Relaxed structures from a DFT study of an adlayer of CN on Si/Ti-terminated Ti5Si3(0001)

They can include metastable forms and reference structures, such as a clean host or a free molecule. Learned potentials proposed many of the starting structures, and made any amorphous part.

A slab (CNSi36Ti54, net moment 2 μB), relaxed in rev-vdW-DF2 with the first 48 atoms held:
92
Lattice="12.894 0 0 -6.447 11.1665 0 0 0 25" pbc="T T F"
Si 6.447 0.807 6
Si 2.525 1.458 6
Si 10.369 1.458 6
Ti 0 1.858 6
Ti 4.838 2.793 6
Ti 8.056 2.793 6
Si 0 4.529 6
Si 3.922 5.18 6
Si 8.972 5.18 6
Ti 6.447 5.58 6
Ti -1.609 6.515 6
Ti 1.609 6.515 6
Si 6.447 8.251 6
Si -2.525 8.902 6
Si 2.525 8.902 6
Ti 0 9.303 6
Ti -4.838 10.237 6
Ti 4.838 10.237 6
Ti 4.298 0 7.276
Ti 8.596 0 7.276
Ti -2.149 3.722 7.276
Ti 2.149 3.722 7.276
Ti -4.298 7.444 7.276
Ti 4.298 7.444 7.276
Ti 1.609 0.929 8.552
Ti 11.285 0.929 8.552
Ti 6.447 1.864 8.552
Si 3.922 2.264 8.552
Si 8.972 2.264 8.552
Si 0 2.915 8.552
Ti 4.838 4.651 8.552
Ti 8.056 4.651 8.552
Ti 0 5.586 8.552
Si -2.525 5.987 8.552
Si 2.525 5.987 8.552
Si 6.447 6.637 8.552
Ti -1.609 8.373 8.552
Ti 1.609 8.373 8.552
Ti 6.447 9.308 8.552
Si -3.922 9.709 8.552
Si 3.922 9.709 8.552
Si 0 10.36 8.552
Ti 4.298 0 9.829
Ti 8.596 0 9.829
Ti -2.149 3.722 9.829
Ti 2.149 3.722 9.829
Ti -4.298 7.444 9.829
Ti 4.298 7.444 9.829
Ti -4.874 10.264 11.02
Ti 4.873 10.263 11.02
Si 6.447 0.787 11.068
Si 2.558 1.48 11.087
Si 10.335 1.48 11.088
Ti 0 1.851 11.089
Ti 4.865 2.814 11.08
Ti 8.028 2.814 11.079
Si 0 4.508 11.097
Si 3.891 5.189 11.085
Si 9.002 5.189 11.085
Ti 6.447 5.547 11.091
Ti -1.589 6.547 11.079
Ti 1.589 6.547 11.077
Si 6.447 8.224 11.134
Si -2.578 8.933 11.139
Si 2.577 8.933 11.139
Ti 0 9.276 11.08
Ti 4.34 0.047 12.532
Ti 8.552 0.046 12.532
Ti -2.136 3.712 12.533
Ti 2.137 3.711 12.532
Ti 4.317 7.375 12.542
Ti 8.577 7.375 12.542
Ti 1.64 0.879 13.49
Ti 11.255 0.878 13.489
Ti 6.448 1.847 13.46
Ti 4.81 4.667 13.472
Ti 8.085 4.667 13.473
Ti 0 5.564 13.471
Ti -1.56 8.341 13.47
Ti 1.559 8.34 13.47
Si -3.835 9.642 13.489
Si 3.835 9.642 13.488
Ti 6.447 9.47 13.591
Si 3.961 2.298 13.688
Si 8.935 2.297 13.686
Si 0 2.87 13.746
Si -2.483 5.992 13.687
Si 2.483 5.992 13.685
Si 6.447 6.595 13.722
Si 0 10.32 13.704
N 6.448 11.134 14.595
C 0.001 1.273 14.748

A slab (CNSi36Ti54, net moment 1.8 μB), relaxed in rev-vdW-DF2 with the first 48 atoms held:
92
Lattice="12.894 0 0 -6.447 11.1665 0 0 0 25" pbc="T T F"
Si 6.447 0.807 6
Si 2.525 1.458 6
Si 10.369 1.458 6
Ti 0 1.858 6
Ti 4.838 2.793 6
Ti 8.056 2.793 6
Si 0 4.529 6
Si 3.922 5.18 6
Si 8.972 5.18 6
Ti 6.447 5.58 6
Ti -1.609 6.515 6
Ti 1.609 6.515 6
Si 6.447 8.251 6
Si -2.525 8.902 6
Si 2.525 8.902 6
Ti 0 9.303 6
Ti -4.838 10.237 6
Ti 4.838 10.237 6
Ti 4.298 0 7.276
Ti 8.596 0 7.276
Ti -2.149 3.722 7.276
Ti 2.149 3.722 7.276
Ti -4.298 7.444 7.276
Ti 4.298 7.444 7.276
Ti 1.609 0.929 8.552
Ti 11.285 0.929 8.552
Ti 6.447 1.864 8.552
Si 3.922 2.264 8.552
Si 8.972 2.264 8.552
Si 0 2.915 8.552
Ti 4.838 4.651 8.552
Ti 8.056 4.651 8.552
Ti 0 5.586 8.552
Si -2.525 5.987 8.552
Si 2.525 5.987 8.552
Si 6.447 6.637 8.552
Ti -1.609 8.373 8.552
Ti 1.609 8.373 8.552
Ti 6.447 9.308 8.552
Si -3.922 9.709 8.552
Si 3.922 9.709 8.552
Si 0 10.36 8.552
Ti 4.298 0 9.829
Ti 8.596 0 9.829
Ti -2.149 3.722 9.829
Ti 2.149 3.722 9.829
Ti -4.298 7.444 9.829
Ti 4.298 7.444 9.829
Ti -4.862 10.264 11.013
Ti 4.862 10.264 11.013
Si 6.447 0.79 11.063
Si 2.563 1.479 11.09
Si 10.33 1.479 11.091
Ti 0 1.838 11.072
Ti 4.868 2.816 11.075
Ti 8.024 2.816 11.074
Si 0 4.501 11.108
Si 3.893 5.191 11.083
Si 9 5.191 11.083
Ti 6.447 5.552 11.088
Ti -1.585 6.544 11.082
Ti 1.584 6.544 11.08
Si 6.447 8.231 11.145
Si -2.573 8.929 11.134
Si 2.572 8.929 11.135
Ti 0 9.277 11.09
Ti 4.353 0.033 12.533
Ti 8.54 0.032 12.533
Ti -2.144 3.727 12.539
Ti 2.145 3.724 12.538
Ti 4.306 7.378 12.545
Ti 8.589 7.378 12.545
Ti 1.61 0.894 13.48
Ti 11.284 0.894 13.481
Ti 6.448 1.853 13.455
Ti 4.81 4.66 13.473
Ti 8.085 4.66 13.473
Ti 0 5.569 13.477
Ti -1.58 8.354 13.479
Ti 1.579 8.353 13.479
Si -3.854 9.662 13.502
Si 3.854 9.663 13.502
Ti 6.447 9.443 13.631
Si 3.955 2.289 13.673
Si 8.941 2.288 13.671
Si 0 2.873 13.67
Si -2.478 5.999 13.701
Si 2.479 5.998 13.699
Si 6.447 6.587 13.704
Si -0.001 10.312 13.727
C 6.447 11.149 14.617
N 0 1.296 14.791

A slab (CNSi36Ti54, net moment 2.6 μB), relaxed in rev-vdW-DF2 with the first 48 atoms held:
92
Lattice="12.894 0 0 -6.447 11.1665 0 0 0 25" pbc="T T F"
Si 6.447 0.807 6
Si 2.525 1.458 6
Si 10.369 1.458 6
Ti 0 1.858 6
Ti 4.838 2.793 6
Ti 8.056 2.793 6
Si 0 4.529 6
Si 3.922 5.18 6
Si 8.972 5.18 6
Ti 6.447 5.58 6
Ti -1.609 6.515 6
Ti 1.609 6.515 6
Si 6.447 8.251 6
Si -2.525 8.902 6
Si 2.525 8.902 6
Ti 0 9.303 6
Ti -4.838 10.237 6
Ti 4.838 10.237 6
Ti 4.298 0 7.276
Ti 8.596 0 7.276
Ti -2.149 3.722 7.276
Ti 2.149 3.722 7.276
Ti -4.298 7.444 7.276
Ti 4.298 7.444 7.276
Ti 1.609 0.929 8.552
Ti 11.285 0.929 8.552
Ti 6.447 1.864 8.552
Si 3.922 2.264 8.552
Si 8.972 2.264 8.552
Si 0 2.915 8.552
Ti 4.838 4.651 8.552
Ti 8.056 4.651 8.552
Ti 0 5.586 8.552
Si -2.525 5.987 8.552
Si 2.525 5.987 8.552
Si 6.447 6.637 8.552
Ti -1.609 8.373 8.552
Ti 1.609 8.373 8.552
Ti 6.447 9.308 8.552
Si -3.922 9.709 8.552
Si 3.922 9.709 8.552
Si 0 10.36 8.552
Ti 4.298 0 9.829
Ti 8.596 0 9.829
Ti -2.149 3.722 9.829
Ti 2.149 3.722 9.829
Ti -4.298 7.444 9.829
Ti 4.298 7.444 9.829
Ti 0.001 1.821 11.028
Ti -4.869 10.255 11.04
Ti 4.87 10.255 11.028
Si 6.446 0.786 11.072
Si 2.553 1.472 11.109
Si 10.342 1.474 11.108
Ti 4.864 2.816 11.086
Ti 8.027 2.81 11.076
Si -0.001 4.475 11.132
Si 3.891 5.198 11.088
Si 8.989 5.191 11.072
Ti 6.441 5.546 11.086
Ti -1.582 6.526 11.08
Ti 1.578 6.533 11.084
Si 6.449 8.22 11.109
Si 2.571 8.93 11.132
Ti 0.004 9.273 11.08
Si -2.572 8.929 11.151
Ti 8.55 0.034 12.535
Ti 4.34 0.051 12.534
Ti 2.185 3.713 12.546
Ti 10.692 3.745 12.535
Ti 4.324 7.418 12.546
Ti 8.572 7.382 12.534
Ti 1.589 0.878 13.532
Ti 6.431 1.846 13.469
Si -0.012 2.954 13.529
Ti 4.811 4.667 13.476
Ti 8.064 4.674 13.469
Ti 0 5.599 13.486
Ti -1.557 8.343 13.479
Ti 1.598 8.367 13.486
Ti 6.48 9.351 13.532
Si -3.824 9.652 13.454
Si 3.882 9.7 13.529
Ti 11.245 0.951 13.572
Si 3.953 2.288 13.715
Si 8.906 2.302 13.687
Si -2.488 6.006 13.705
Si 2.496 6.003 13.678
Si 6.443 6.599 13.715
Si 0.002 10.318 13.705
C 12.664 0.133 14.691
N -5.612 10.684 14.994

A slab (C4N4Si36Ti54, net moment 1.1 μB), relaxed in rev-vdW-DF2 with the first 48 atoms held:
98
Lattice="12.894 0 0 -6.447 11.1665 0 0 0 25" pbc="T T F"
Si 6.447 0.807 6
Si 2.525 1.458 6
Si 10.369 1.458 6
Ti 0 1.858 6
Ti 4.838 2.793 6
Ti 8.056 2.793 6
Si 0 4.529 6
Si 3.922 5.18 6
Si 8.972 5.18 6
Ti 6.447 5.58 6
Ti -1.609 6.515 6
Ti 1.609 6.515 6
Si 6.447 8.251 6
Si -2.525 8.902 6
Si 2.525 8.902 6
Ti 0 9.303 6
Ti -4.838 10.237 6
Ti 4.838 10.237 6
Ti 4.298 0 7.276
Ti 8.596 0 7.276
Ti -2.149 3.722 7.276
Ti 2.149 3.722 7.276
Ti -4.298 7.444 7.276
Ti 4.298 7.444 7.276
Ti 1.609 0.929 8.552
Ti 11.285 0.929 8.552
Ti 6.447 1.864 8.552
Si 3.922 2.264 8.552
Si 8.972 2.264 8.552
Si 0 2.915 8.552
Ti 4.838 4.651 8.552
Ti 8.056 4.651 8.552
Ti 0 5.586 8.552
Si -2.525 5.987 8.552
Si 2.525 5.987 8.552
Si 6.447 6.637 8.552
Ti -1.609 8.373 8.552
Ti 1.609 8.373 8.552
Ti 6.447 9.308 8.552
Si -3.922 9.709 8.552
Si 3.922 9.709 8.552
Si 0 10.36 8.552
Ti 4.298 0 9.829
Ti 8.596 0 9.829
Ti -2.149 3.722 9.829
Ti 2.149 3.722 9.829
Ti -4.298 7.444 9.829
Ti 4.298 7.444 9.829
Ti 0.014 1.836 11.046
Ti 4.854 2.838 11.014
Ti 8.042 2.839 11.046
Ti -1.557 6.531 11.018
Ti 1.574 6.545 11.022
Ti 4.879 10.263 11.014
Si 6.427 0.82 11.108
Si 2.586 1.465 11.087
Si 3.874 5.215 11.111
Si 9.031 5.227 11.131
Ti 6.452 5.574 11.084
Si 6.449 8.24 11.106
Si -2.538 8.908 11.098
Si 2.576 8.931 11.148
Ti 0.022 9.306 11.1
Ti -4.823 10.254 11.086
Si 10.328 1.472 11.194
Si 0.005 4.489 11.152
Ti -2.143 3.729 12.516
Ti 2.182 3.654 12.476
Ti -4.339 7.514 12.515
Ti 4.355 7.457 12.536
Ti -2.094 11.091 12.517
Ti 1.979 11.162 12.498
Si 2.582 5.86 13.427
Si 3.863 9.914 13.439
Ti 1.581 0.97 13.469
Si 3.911 2.179 13.532
Si 9.089 2.163 13.528
Si 0.023 3.08 13.549
Ti 4.877 4.555 13.461
Ti 8.099 4.551 13.507
Si -2.597 5.967 13.493
Ti -1.641 8.347 13.548
Ti 11.537 0.936 13.594
Ti 6.472 2.027 13.629
Ti 0.002 5.81 13.57
Ti 1.684 8.29 13.62
Ti 6.337 9.258 13.626
Si 6.502 6.559 13.716
Si -3.949 9.746 13.762
Si -0.013 10.313 13.861
N 3.458 8.242 14.462
C 4.747 8.454 14.511
N 0.062 0.077 14.647
N 6.478 3.7 14.628
N -0.025 7.436 14.642
C 6.476 5.011 14.76
C -5.302 10.541 14.811
C -0.018 8.731 14.859

A slab (C4N4Si36Ti54, net moment 1.1 μB), relaxed in rev-vdW-DF2 with the first 48 atoms held:
98
Lattice="12.894 0 0 -6.447 11.1665 0 0 0 25" pbc="T T F"
Si 6.447 0.807 6
Si 2.525 1.458 6
Si 10.369 1.458 6
Ti 0 1.858 6
Ti 4.838 2.793 6
Ti 8.056 2.793 6
Si 0 4.529 6
Si 3.922 5.18 6
Si 8.972 5.18 6
Ti 6.447 5.58 6
Ti -1.609 6.515 6
Ti 1.609 6.515 6
Si 6.447 8.251 6
Si -2.525 8.902 6
Si 2.525 8.902 6
Ti 0 9.303 6
Ti -4.838 10.237 6
Ti 4.838 10.237 6
Ti 4.298 0 7.276
Ti 8.596 0 7.276
Ti -2.149 3.722 7.276
Ti 2.149 3.722 7.276
Ti -4.298 7.444 7.276
Ti 4.298 7.444 7.276
Ti 1.609 0.929 8.552
Ti 11.285 0.929 8.552
Ti 6.447 1.864 8.552
Si 3.922 2.264 8.552
Si 8.972 2.264 8.552
Si 0 2.915 8.552
Ti 4.838 4.651 8.552
Ti 8.056 4.651 8.552
Ti 0 5.586 8.552
Si -2.525 5.987 8.552
Si 2.525 5.987 8.552
Si 6.447 6.637 8.552
Ti -1.609 8.373 8.552
Ti 1.609 8.373 8.552
Ti 6.447 9.308 8.552
Si -3.922 9.709 8.552
Si 3.922 9.709 8.552
Si 0 10.36 8.552
Ti 4.298 0 9.829
Ti 8.596 0 9.829
Ti -2.149 3.722 9.829
Ti 2.149 3.722 9.829
Ti -4.298 7.444 9.829
Ti 4.298 7.444 9.829
Ti 8.037 2.848 11.024
Ti 4.867 2.853 11.002
Ti -1.58 6.567 11.014
Ti 1.577 6.571 11.018
Ti -4.86 10.29 11.03
Ti 4.877 10.277 11.004
Si 6.44 0.829 11.075
Si 2.602 1.478 11.118
Si 10.319 1.485 11.139
Ti 0.016 1.873 11.109
Si 0.004 4.539 11.09
Si 3.858 5.215 11.138
Si 9.043 5.211 11.147
Ti 6.449 5.587 11.119
Si 6.45 8.261 11.127
Ti 0.003 9.307 11.108
Si -2.582 8.932 11.15
Si 2.58 8.935 11.163
Ti 8.414 0.003 12.494
Ti -2.011 3.698 12.521
Ti 2.053 3.659 12.486
Ti 4.385 7.446 12.543
Ti 8.506 7.431 12.524
Ti -1.999 11.138 12.522
Si 2.598 5.851 13.416
Si 3.858 9.868 13.404
Ti 1.654 0.869 13.497
Ti 11.43 0.896 13.451
Si 3.88 2.211 13.479
Si 9.095 2.192 13.484
Ti 8.09 4.547 13.521
Ti 4.875 4.553 13.474
Si -2.585 5.938 13.482
Ti -1.567 8.286 13.517
Si -3.817 9.656 13.479
Ti 6.479 2.043 13.604
Ti 0.018 5.788 13.585
Ti 1.731 8.27 13.65
Si 6.475 6.57 13.809
Ti 6.389 9.43 13.757
Si 0.047 2.898 13.885
Si 0.017 10.287 13.898
N 3.524 8.26 14.466
C 4.824 8.458 14.516
N 6.468 3.687 14.639
N 0.055 0.012 14.674
N 0.016 7.407 14.659
C 6.467 4.996 14.798
C 0.094 1.308 14.86
C 0.028 8.704 14.877

A slab (C4N4Si36Ti54, net moment 1.1 μB), relaxed in rev-vdW-DF2 with the first 48 atoms held:
98
Lattice="12.894 0 0 -6.447 11.1665 0 0 0 25" pbc="T T F"
Si 6.447 0.807 6
Si 2.525 1.458 6
Si 10.369 1.458 6
Ti 0 1.858 6
Ti 4.838 2.793 6
Ti 8.056 2.793 6
Si 0 4.529 6
Si 3.922 5.18 6
Si 8.972 5.18 6
Ti 6.447 5.58 6
Ti -1.609 6.515 6
Ti 1.609 6.515 6
Si 6.447 8.251 6
Si -2.525 8.902 6
Si 2.525 8.902 6
Ti 0 9.303 6
Ti -4.838 10.237 6
Ti 4.838 10.237 6
Ti 4.298 0 7.276
Ti 8.596 0 7.276
Ti -2.149 3.722 7.276
Ti 2.149 3.722 7.276
Ti -4.298 7.444 7.276
Ti 4.298 7.444 7.276
Ti 1.609 0.929 8.552
Ti 11.285 0.929 8.552
Ti 6.447 1.864 8.552
Si 3.922 2.264 8.552
Si 8.972 2.264 8.552
Si 0 2.915 8.552
Ti 4.838 4.651 8.552
Ti 8.056 4.651 8.552
Ti 0 5.586 8.552
Si -2.525 5.987 8.552
Si 2.525 5.987 8.552
Si 6.447 6.637 8.552
Ti -1.609 8.373 8.552
Ti 1.609 8.373 8.552
Ti 6.447 9.308 8.552
Si -3.922 9.709 8.552
Si 3.922 9.709 8.552
Si 0 10.36 8.552
Ti 4.298 0 9.829
Ti 8.596 0 9.829
Ti -2.149 3.722 9.829
Ti 2.149 3.722 9.829
Ti -4.298 7.444 9.829
Ti 4.298 7.444 9.829
Ti 8.014 2.787 11.043
Ti 6.455 5.548 11.039
Ti -1.574 6.544 11.048
Ti -0.01 9.256 10.989
Ti -4.886 10.24 11.038
Ti 4.862 10.249 11.036
Si 6.435 0.754 11.131
Si 2.525 1.473 11.08
Si 10.327 1.48 11.122
Ti -0.025 1.849 11.091
Ti 4.839 2.78 11.093
Si 0.033 4.514 11.066
Si 3.894 5.176 11.09
Ti 1.614 6.537 11.068
Si 2.557 8.934 11.098
Si 9.019 5.193 11.186
Si 6.427 8.199 11.182
Si -2.574 8.934 11.195
Ti 8.553 0.021 12.53
Ti 4.248 0.11 12.508
Ti -1.964 3.736 12.477
Ti 2.143 3.696 12.524
Ti 4.201 7.367 12.507
Ti 8.577 7.44 12.527
Si 9.096 2.444 13.404
Ti 1.462 8.33 13.416
Si -0.105 10.333 13.438
Ti 1.671 0.896 13.541
Ti 4.833 4.707 13.529
Ti -0.059 5.506 13.544
Si -2.651 5.895 13.527
Si 6.403 6.795 13.534
Si -3.814 9.649 13.516
Si 3.826 9.617 13.524
Ti 11.251 0.837 13.579
Ti 6.587 1.856 13.589
Ti 7.815 4.653 13.572
Ti -1.485 8.227 13.636
Ti 6.435 9.513 13.578
Si 3.971 2.31 13.787
Si 0.043 2.837 13.808
Si 2.451 5.972 13.758
C 9.448 0.754 14.447
N 8.174 1.048 14.484
N 6.422 3.79 14.633
N -0.043 7.378 14.619
N -6.389 11.146 14.643
C 0.058 1.274 14.838
C 5.328 3.098 14.817
C 1.083 6.725 14.805

A slab (C4N4Si36Ti54, net moment 1.1 μB), relaxed in rev-vdW-DF2 with the first 48 atoms held:
98
Lattice="12.894 0 0 -6.447 11.1665 0 0 0 25" pbc="T T F"
Si 6.447 0.807 6
Si 2.525 1.458 6
Si 10.369 1.458 6
Ti 0 1.858 6
Ti 4.838 2.793 6
Ti 8.056 2.793 6
Si 0 4.529 6
Si 3.922 5.18 6
Si 8.972 5.18 6
Ti 6.447 5.58 6
Ti -1.609 6.515 6
Ti 1.609 6.515 6
Si 6.447 8.251 6
Si -2.525 8.902 6
Si 2.525 8.902 6
Ti 0 9.303 6
Ti -4.838 10.237 6
Ti 4.838 10.237 6
Ti 4.298 0 7.276
Ti 8.596 0 7.276
Ti -2.149 3.722 7.276
Ti 2.149 3.722 7.276
Ti -4.298 7.444 7.276
Ti 4.298 7.444 7.276
Ti 1.609 0.929 8.552
Ti 11.285 0.929 8.552
Ti 6.447 1.864 8.552
Si 3.922 2.264 8.552
Si 8.972 2.264 8.552
Si 0 2.915 8.552
Ti 4.838 4.651 8.552
Ti 8.056 4.651 8.552
Ti 0 5.586 8.552
Si -2.525 5.987 8.552
Si 2.525 5.987 8.552
Si 6.447 6.637 8.552
Ti -1.609 8.373 8.552
Ti 1.609 8.373 8.552
Ti 6.447 9.308 8.552
Si -3.922 9.709 8.552
Si 3.922 9.709 8.552
Si 0 10.36 8.552
Ti 4.298 0 9.829
Ti 8.596 0 9.829
Ti -2.149 3.722 9.829
Ti 2.149 3.722 9.829
Ti -4.298 7.444 9.829
Ti 4.298 7.444 9.829
Ti 4.877 2.814 11.017
Ti 1.567 6.537 11.039
Ti -0.015 9.272 11.026
Ti -4.864 10.259 11.017
Si 6.444 0.754 11.097
Si 2.577 1.489 11.116
Si 10.352 1.481 11.095
Ti 0.02 1.848 11.072
Ti 8.036 2.782 11.079
Si -0.014 4.505 11.13
Si 8.988 5.175 11.09
Ti 6.427 5.544 11.051
Ti -1.621 6.527 11.092
Si -2.574 8.912 11.072
Ti 4.871 10.243 11.053
Si 3.875 5.2 11.187
Si 6.469 8.211 11.169
Si 2.549 8.938 11.183
Ti 8.608 0.099 12.512
Ti 2.082 3.739 12.546
Ti 10.722 3.739 12.534
Ti -4.245 7.368 12.515
Ti 4.345 7.476 12.484
Ti -2.168 11.102 12.47
Ti 1.544 0.826 13.442
Ti 6.375 1.984 13.432
Si 3.82 2.145 13.414
Ti 11.179 0.886 13.546
Ti 8.063 4.73 13.549
Si 2.569 6.182 13.474
Ti -1.556 8.405 13.455
Si -3.902 9.63 13.533
Si 3.789 9.647 13.531
Si -0.002 10.507 13.523
Si 6.445 6.734 13.56
Ti 1.372 8.384 13.589
Ti 6.418 9.474 13.617
Si -0.069 2.828 13.698
Ti 4.863 4.547 13.746
Ti 0.118 5.499 13.658
Si 8.91 2.321 13.77
Si -2.469 6.007 13.786
N 3.027 4.535 14.508
N 6.419 3.759 14.639
C 1.738 4.726 14.552
N -0.04 7.517 14.65
N 6.393 11.149 14.614
C -0.064 1.288 14.764
C 7.555 3.127 14.799
C -1.118 6.816 14.823

A slab (C5N5Si36Ti54, net moment 1.1 μB), relaxed in rev-vdW-DF2 with the first 48 atoms held:
100
Lattice="12.894 0 0 -6.447 11.1665 0 0 0 25" pbc="T T F"
Si 6.447 0.807 6
Si 2.525 1.458 6
Si 10.369 1.458 6
Ti 0 1.858 6
Ti 4.838 2.793 6
Ti 8.056 2.793 6
Si 0 4.529 6
Si 3.922 5.18 6
Si 8.972 5.18 6
Ti 6.447 5.58 6
Ti -1.609 6.515 6
Ti 1.609 6.515 6
Si 6.447 8.251 6
Si -2.525 8.902 6
Si 2.525 8.902 6
Ti 0 9.303 6
Ti -4.838 10.237 6
Ti 4.838 10.237 6
Ti 4.298 0 7.276
Ti 8.596 0 7.276
Ti -2.149 3.722 7.276
Ti 2.149 3.722 7.276
Ti -4.298 7.444 7.276
Ti 4.298 7.444 7.276
Ti 1.609 0.929 8.552
Ti 11.285 0.929 8.552
Ti 6.447 1.864 8.552
Si 3.922 2.264 8.552
Si 8.972 2.264 8.552
Si 0 2.915 8.552
Ti 4.838 4.651 8.552
Ti 8.056 4.651 8.552
Ti 0 5.586 8.552
Si -2.525 5.987 8.552
Si 2.525 5.987 8.552
Si 6.447 6.637 8.552
Ti -1.609 8.373 8.552
Ti 1.609 8.373 8.552
Ti 6.447 9.308 8.552
Si -3.922 9.709 8.552
Si 3.922 9.709 8.552
Si 0 10.36 8.552
Ti 4.298 0 9.829
Ti 8.596 0 9.829
Ti -2.149 3.722 9.829
Ti 2.149 3.722 9.829
Ti -4.298 7.444 9.829
Ti 4.298 7.444 9.829
Ti 0.012 1.832 11.043
Ti 4.85 2.851 11.005
Ti -1.557 6.529 11.011
Ti 1.58 6.542 11.032
Ti 4.877 10.263 11.009
Si 6.436 0.831 11.112
Si 2.586 1.463 11.117
Ti 8.062 2.841 11.057
Si 3.885 5.215 11.133
Si 9.027 5.239 11.108
Ti 6.459 5.582 11.078
Si 6.448 8.24 11.113
Si -2.535 8.9 11.08
Ti 0.022 9.312 11.105
Ti -4.818 10.257 11.101
Si 10.332 1.472 11.186
Si 0.008 4.487 11.155
Si 2.579 8.93 11.155
Ti 8.439 0.008 12.496
Ti 2.204 3.655 12.48
Ti 10.719 3.763 12.483
Ti -4.325 7.534 12.512
Ti -2.079 11.039 12.488
Ti 4.35 7.443 12.555
Si 4.12 2.11 13.441
Si 3.875 9.92 13.427
Si 9.152 2.159 13.538
Si -0.042 3.127 13.466
Ti 8.132 4.565 13.499
Ti -0.002 5.848 13.54
Si 2.565 5.874 13.46
Si -2.589 5.994 13.497
Ti 11.575 0.931 13.572
Ti 1.613 1.058 13.591
Ti 6.605 2.062 13.624
Ti 4.835 4.551 13.556
Ti 1.691 8.299 13.637
Ti -1.639 8.376 13.551
Ti 6.353 9.276 13.634
Si 6.526 6.572 13.716
Si -3.94 9.76 13.796
Si 0.001 10.334 13.865
N 2.485 2.623 14.437
C 3.298 3.647 14.459
N 3.471 8.277 14.477
C 4.76 8.472 14.519
N -0.02 7.456 14.649
N 0.073 0.066 14.664
N 6.572 3.732 14.652
C 6.53 5.033 14.781
C -5.287 10.541 14.843
C -0.014 8.752 14.858

A slab (C5N5Si36Ti54, net moment 1.1 μB), relaxed in rev-vdW-DF2 with the first 48 atoms held:
100
Lattice="12.894 0 0 -6.447 11.1665 0 0 0 25" pbc="T T F"
Si 6.447 0.807 6
Si 2.525 1.458 6
Si 10.369 1.458 6
Ti 0 1.858 6
Ti 4.838 2.793 6
Ti 8.056 2.793 6
Si 0 4.529 6
Si 3.922 5.18 6
Si 8.972 5.18 6
Ti 6.447 5.58 6
Ti -1.609 6.515 6
Ti 1.609 6.515 6
Si 6.447 8.251 6
Si -2.525 8.902 6
Si 2.525 8.902 6
Ti 0 9.303 6
Ti -4.838 10.237 6
Ti 4.838 10.237 6
Ti 4.298 0 7.276
Ti 8.596 0 7.276
Ti -2.149 3.722 7.276
Ti 2.149 3.722 7.276
Ti -4.298 7.444 7.276
Ti 4.298 7.444 7.276
Ti 1.609 0.929 8.552
Ti 11.285 0.929 8.552
Ti 6.447 1.864 8.552
Si 3.922 2.264 8.552
Si 8.972 2.264 8.552
Si 0 2.915 8.552
Ti 4.838 4.651 8.552
Ti 8.056 4.651 8.552
Ti 0 5.586 8.552
Si -2.525 5.987 8.552
Si 2.525 5.987 8.552
Si 6.447 6.637 8.552
Ti -1.609 8.373 8.552
Ti 1.609 8.373 8.552
Ti 6.447 9.308 8.552
Si -3.922 9.709 8.552
Si 3.922 9.709 8.552
Si 0 10.36 8.552
Ti 4.298 0 9.829
Ti 8.596 0 9.829
Ti -2.149 3.722 9.829
Ti 2.149 3.722 9.829
Ti -4.298 7.444 9.829
Ti 4.298 7.444 9.829
Ti 0.033 1.797 11.007
Ti 4.898 2.789 11.041
Ti 6.456 5.524 11.006
Ti -1.564 6.499 11.04
Ti 0.019 9.243 10.993
Ti 4.897 10.229 11.038
Si 6.434 0.735 11.143
Si 10.39 1.446 11.068
Si 2.58 1.491 11.137
Ti 8.065 2.769 11.095
Si -0.025 4.442 11.127
Si 3.925 5.168 11.124
Si 9.015 5.203 11.147
Ti 1.618 6.489 11.12
Si -2.506 8.893 11.103
Si 2.576 8.933 11.138
Ti -4.827 10.224 11.116
Si 6.444 8.178 11.17
Ti 8.645 0.169 12.462
Ti 10.63 3.579 12.525
Ti 2.135 3.803 12.495
Ti 4.244 7.358 12.544
Ti -4.215 7.562 12.5
Ti -2.207 11.081 12.532
Si 3.752 2.25 13.421
Si 6.603 6.597 13.413
Ti 1.488 8.256 13.434
Si 3.721 9.688 13.426
Si 0.138 10.313 13.403
Ti 1.482 0.919 13.473
Si -0.038 2.971 13.479
Ti 7.93 4.516 13.454
Ti -0.11 5.568 13.506
Si -2.668 5.883 13.475
Ti 11.426 0.789 13.589
Ti 6.279 1.753 13.64
Ti 4.963 4.61 13.74
Ti -1.497 8.328 13.747
Ti 6.251 9.239 13.665
Si 2.466 5.941 13.827
Si -3.994 9.71 13.845
Si 8.914 2.227 13.944
N 5.354 0.228 14.458
C 4.888 6.445 14.511
N 5.369 7.669 14.473
C -1.6 10.172 14.487
N 6.424 3.659 14.691
N -0.024 7.375 14.664
N 6.407 11.158 14.651
C 1.088 6.695 14.821
C -5.364 10.487 14.81
C 7.512 2.97 14.9
